Relaxed structures: Zn0.5Mg0.5S0.4375Se0.5625/Zn0.75Cd0.1875Mg0.0625Se on ZnSe(001)

Each layer is strained to the substrate's lattice, and an alloy is one quasirandom cell.

Bulk Zn0.75Cd0.1875Mg0.0625Se, strained in its (001) plane (3 Cd, 1 Mg, 16 Se and 12 Zn atoms), relaxed in r2SCAN+rVV10:
32
Lattice="7.9861 0 0 0 7.9861 0 0 0 11.7637" pbc="T T T"
Zn 0.022 0.029 0.771
Cd 3.995 0.026 0.762
Zn 0.016 3.967 0.768
Zn 3.973 3.967 0.771
Se 1.983 3.978 2.204
Se 6.003 3.989 2.178
Se 1.895 0.007 2.308
Se 6.111 0.002 2.291
Zn 1.964 2.02 3.653
Zn 6.061 2.024 3.653
Zn 1.95 5.962 3.653
Zn 6.059 5.96 3.652
Se 4.001 2.057 4.961
Se 4 5.941 4.972
Se 0.028 2.007 5.146
Se 0.012 5.978 5.174
Zn 0.026 0.019 6.595
Cd 3.958 0.014 6.578
Zn 0.017 3.975 6.598
Mg 3.939 3.991 6.58
Se 6.03 3.883 8.004
Se 6.089 0.105 8.082
Se 1.917 3.995 8.13
Se 1.892 7.982 8.193
Zn 1.953 2.02 9.583
Zn 6.037 2.026 9.578
Zn 1.92 5.964 9.586
Cd 6.024 5.958 9.572
Se 3.998 2.102 10.935
Se 3.874 5.88 11.035
Se 7.985 2.001 11.071
Se 0.084 5.991 11.18

A superlattice of the two layers (4 Cd, 13 Mg, 11 S, 37 Se and 31 Zn atoms), relaxed in r2SCAN:
96
Lattice="7.9861 0 0 0 7.9861 0 0 0 34.6994" pbc="T T T"
Mg 4.066 4.008 0.708
Mg 4.003 7.957 0.737
Zn 7.96 7.952 0.725
Mg 7.917 4.024 0.774
S 1.929 7.907 2.065
S 6.048 7.972 2.122
Se 2.017 4.045 2.194
S 5.972 4.009 2.228
Zn 6.014 1.966 3.442
Mg 1.956 1.877 3.511
Zn 5.96 6.025 3.491
Zn 2.025 6.084 3.548
S 4.013 6.087 4.825
Se 4.066 1.913 4.9
Se 7.964 6.009 4.926
Se 7.897 1.98 5.002
Mg 4.012 4.085 6.227
Zn 4.08 7.906 6.31
Zn 7.953 4.021 6.37
Zn 7.894 7.958 6.406
Se 1.979 3.994 7.75
S 5.953 7.908 7.739
Se 2.026 7.977 7.673
Se 5.995 4.054 7.825
Mg 5.939 1.891 9.201
Zn 5.95 6.077 9.211
Mg 2.047 1.965 9.273
Mg 2.053 6.015 9.268
S 4.079 6.024 10.629
S 4.02 1.962 10.697
Se 7.912 6.085 10.676
Se 7.961 1.906 10.754
Mg 4.107 4.012 12.025
Mg 7.9 4.025 12.144
Mg 4.028 7.963 12.128
Zn 7.96 7.952 12.265
Se 2.036 4.062 13.49
S 1.982 7.902 13.513
S 5.974 4.013 13.597
S 6.014 7.98 13.599
Mg 1.98 1.94 14.872
Zn 6.008 2.013 14.863
Zn 2.056 6.026 14.943
Zn 5.952 5.989 14.911
S 4.013 5.911 16.245
Se 4.051 2.087 16.305
Se -0.001 6.007 16.314
Se 7.931 1.987 16.378
Zn 7.974 4.018 17.747
Zn 4.018 4.077 17.728
Cd 4.029 7.921 17.785
Zn 7.959 7.967 17.783
Se 1.996 4.023 19.157
Se 6.007 4.033 19.204
Se 1.891 7.971 19.284
Se 6.109 7.975 19.351
Zn 1.967 2.032 20.607
Zn 6.051 2.047 20.667
Zn 1.96 5.962 20.673
Zn 6.067 5.962 20.726
Se 3.984 2.066 21.965
Se 3.994 5.94 22.02
Se 0.042 2.015 22.14
Se 0.033 5.981 22.212
Zn 0.032 0.031 23.617
Cd 3.955 0.032 23.605
Zn 0.03 3.968 23.62
Mg 3.952 3.979 23.613
Se 6.045 3.885 25.033
Se 6.093 0.113 25.11
Se 1.892 0.001 25.23
Se 1.927 3.996 25.16
Zn 1.96 2.026 26.623
Zn 6.06 2.031 26.617
Zn 1.918 5.962 26.627
Cd 6.031 5.964 26.608
Se 4.009 2.113 27.963
Se 0.014 2.007 28.123
Se 3.876 5.877 28.074
Se 0.087 5.984 28.235
Cd 3.967 0.037 29.546
Zn 0.028 0.031 29.585
Zn 0.019 3.964 29.606
Zn 3.968 3.964 29.579
Se 5.986 3.968 31.003
Se 1.901 0.023 31.136
Se 6.085 0.008 31.067
Se 1.994 3.962 31.056
Zn 6.012 5.973 32.425
Zn 1.966 2.011 32.543
Zn 6.018 1.992 32.48
Zn 1.969 5.968 32.478
Se 4.012 5.988 33.833
Se 4.012 1.985 33.889
Se 7.961 6.015 33.913
Se 7.964 1.965 33.984
